Relaxed point defects in HgTeCuI (Pna21)

Each is one defect in a periodic cell, named by the atoms that it adds and removes. Nearby atoms may have rearranged, and its site needn't be the most stable one. Unless it was free, the lattice is the bulk crystal's, which may come from another functional.

One interstitial H atom (Cu12HHg12I12Te12, charge +1), loosely relaxed in r2SCAN+rVV10:
49
Lattice="-7.6964 0 7.2332 0 -8.8021 7.2332 7.6964 8.8021 7.2332" pbc="T T T"
Te 1.1 1.483 2.838
Hg -0.222 -0.437 4.19
I -0.656 3.246 6.233
I -0.631 -5.542 6.293
I -4.486 1.153 6.303
I 3.201 1.164 6.262
Te -1.079 -1.494 6.503
Cu 0.463 -3.382 7.257
Cu -3.469 -1.012 7.309
Hg -3.461 -5.007 7.519
Hg 0.235 -8.338 7.725
Hg 0.289 0.463 7.745
Hg 4.153 3.929 7.696
I -7.065 -3.227 9.839
I 0.73 5.544 9.844
I 4.606 7.673 9.846
I 0.787 -3.244 9.874
I -3.163 -1.16 9.907
I 4.621 -1.139 9.88
Te -2.911 -5.836 10.095
Te 1.17 1.493 10.07
Te -2.698 2.894 10.063
Te 4.968 2.946 10.076
H -1.654 -4.528 10.337
Cu -0.357 -5.362 10.818
Cu -4.215 1.015 10.894
Cu 3.538 0.993 10.851
Cu -0.328 3.389 10.86
Cu -4.291 -8.007 10.995
Hg -4.394 -3.755 11.173
Hg 3.729 -3.897 11.331
Hg 3.564 4.917 11.292
Hg -0.174 -0.411 11.407
I 3.238 1.16 13.473
I -0.646 3.222 13.481
Te -1.039 7.298 13.642
Te -4.879 -2.923 13.687
Te 2.801 -2.909 13.679
Te -1.06 -1.466 13.72
Te 2.811 5.845 13.724
Cu 0.418 -3.411 14.448
Cu 0.42 5.371 14.429
Cu -3.451 -0.984 14.512
Cu 4.285 -0.993 14.471
Hg -3.51 -4.862 14.936
Hg 0.294 0.51 14.956
Te 1.167 1.552 17.301
Cu -0.373 3.402 18.128
Hg -0.091 -0.49 18.55

One interstitial H atom (Cu12HHg12I12Te12, charge -1), loosely relaxed in r2SCAN+rVV10:
49
Lattice="-7.6964 0 7.2332 0 -8.8021 7.2332 7.6964 8.8021 7.2332" pbc="T T T"
Hg 0.237 0.411 0.601
Te 1.151 1.558 2.862
Hg -0.005 -0.336 4.352
Te -1.185 -1.898 6.202
I 3.181 1.211 6.222
I -0.617 -5.666 6.313
I -4.512 1.146 6.269
Te 6.588 7.284 6.513
Cu -3.548 -1.078 7.235
Cu 0.47 -3.469 7.304
Hg -3.66 -4.978 7.673
Hg 4.104 3.861 7.703
Hg -1.168 0.334 7.753
H -1.731 1.611 8.637
Te 1.187 1.304 9.695
I 4.596 -1.123 9.844
I -7.02 -3.332 9.87
I 0.712 -3.226 9.87
I -3.317 -1.186 9.895
I 0.686 5.507 9.87
I 4.565 7.659 9.898
Te -2.765 -5.893 10.056
Te 4.977 2.926 10.099
Te -2.653 2.981 10.063
Cu -0.403 -5.346 10.832
Cu 3.431 1.04 10.84
Cu -0.166 3.155 10.758
Cu -4.209 -7.819 10.903
Cu -4.134 1.092 10.866
Hg -4.149 -3.933 11.298
Hg 3.664 -3.864 11.349
Hg 3.599 4.941 11.257
Hg -0.08 -0.309 11.359
I -0.673 -5.417 13.415
I -0.638 3.185 13.412
I 3.183 1.13 13.466
Te -1.085 -1.396 13.613
Te -4.913 -2.877 13.67
Te 2.771 -2.912 13.739
Te 2.693 5.811 13.668
Cu 0.38 -3.294 14.478
Cu 4.216 -0.99 14.539
Cu -3.465 -0.919 14.469
Cu 0.333 5.326 14.49
Hg -3.507 -4.773 14.961
Hg 0.234 0.537 14.953
Te 1.102 1.399 17.36
Cu -0.341 3.322 18.156
Hg -0.246 -0.596 18.585

One interstitial H atom (Cu12HHg12I12Te12, atomic moments summing to 0.8 μB), loosely relaxed in r2SCAN+rVV10:
49
Lattice="-7.6964 0 7.2332 0 -8.8021 7.2332 7.6964 8.8021 7.2332" pbc="T T T"
Te 0.988 1.716 2.924
Hg -0.221 -0.431 4.056
I -0.707 -5.569 6.165
I -4.506 1.102 6.224
I 3.254 1.066 6.246
I -0.552 3.126 6.333
Te -1.027 -1.519 6.4
Te 6.666 7.411 6.536
Cu 0.466 -3.477 7.084
Cu -3.401 -1.032 7.216
Hg 4.139 3.82 7.643
Hg 0.303 0.4 7.736
Hg 0.217 -8.118 7.76
Hg -3.743 -4.896 7.76
I 0.834 -3.24 9.66
Te -2.745 -6.255 9.837
I 4.57 -1.188 9.827
I -3.235 -1.069 9.827
I -6.996 -3.174 9.873
I 0.686 5.554 9.874
I 4.51 7.539 9.896
Te 4.97 2.906 10.047
Te 1.158 1.472 10.06
Te -2.724 2.903 10.051
Cu -4.344 1.073 10.831
Cu -4.349 -7.951 10.857
Cu 3.532 0.968 10.853
Cu -0.339 3.377 10.86
Cu -0.646 -4.996 10.966
Hg -3.334 -3.95 11.344
Hg 3.657 -3.891 11.28
Hg 3.564 4.84 11.288
Hg -0.174 -0.464 11.361
H -1.436 -3.66 11.48
Te -4.85 -3.071 13.446
I 3.184 1.071 13.452
I -0.629 3.28 13.482
Te -1.07 -1.593 13.632
Te 2.81 -2.965 13.671
Te 2.763 5.884 13.654
Cu -3.476 -1.158 14.445
Cu 0.447 -3.458 14.51
Cu 4.267 -1.05 14.517
Cu 0.39 5.445 14.517
Hg -3.546 -4.894 14.926
Hg 0.236 0.372 14.936
Te 1.063 1.503 17.244
Cu -0.343 3.466 18.03
Hg -0.3 -0.38 18.611
